Crystal record: YCo2Ni2Sn6 (Fmm2)

This crystal was derived from YCo4Sn6 (I-42m; itself a constructed crystal) by replacing 50% of the Co by Ni in an ordered pattern.

How was it computed?
The geometry is from r2SCAN (VASP, 450 eV cutoff) under symmetry constraints. Values from PBEsol (VASP) and the machine-learned potential MACE-MPA-0 follow a separate relaxation.

Computing times, on virtual CPUs of a shared Intel Xeon server
Method | k-points | One run
r2SCAN (VASP) | 7×7×7 | not given
r2SCAN (GPAW) | 7×7×7 | 9.7 min on 8 CPUs
PBEsol (VASP) | 7×7×7 | not given
MS-PBEl (VASP) | 7×7×7 | not given
MACE-MPA-0 | n/a | under 1 s on 1 CPU
One run is the wall time to compute the 11-atom cell from scratch, at fixed geometry with those k-points, plus any analysis of its bands, orbitals and charges, which differs between methods.

The properties listed below are for a state with no moment on Co or Ni. The density of states is a broadened average over interpolated bands, and can be 20% or more from the value at the Fermi level itself.

Where are the atoms?
data_YCo2Ni2Sn6
_symmetry_space_group_name_H-M 'Fmm2'
_symmetry_Int_Tables_number 42
_cell_length_a 9.447
_cell_length_b 9.468
_cell_length_c 9.371
_cell_angle_alpha 90
_cell_angle_beta 90
_cell_angle_gamma 90
loop_
_atom_site_label
_atom_site_fract_x
_atom_site_fract_y
_atom_site_fract_z
Co1 0.1753 0 0.4288
Ni1 0 0.3232 0.0783
Y1 0 0 0.9955
Sn1 0.25 0.25 0.4942
Sn2 0.3237 0 0.2068
Sn3 0 0.1695 0.2942

What does the calculation predict?
Property | r2SCAN | PBEsol | MACE-MPA-0
Formation energy (eV/atom) | −0.203 | −0.345 | −0.282
Volume per atom (Å³) | 19.05 | 18.65 | 19.32
Bulk modulus (GPa) | n/a | n/a | 92
Density of states within 0.4 eV of E_F (states/eV per atom) | 0.55 | 0.59 | n/a

It has no band gap in r2SCAN, and the states at the Fermi level are mainly Co d and Ni d.

What is known of its stability?
At 0 K, MACE-MPA-0 finds no imaginary vibration at the zone centre.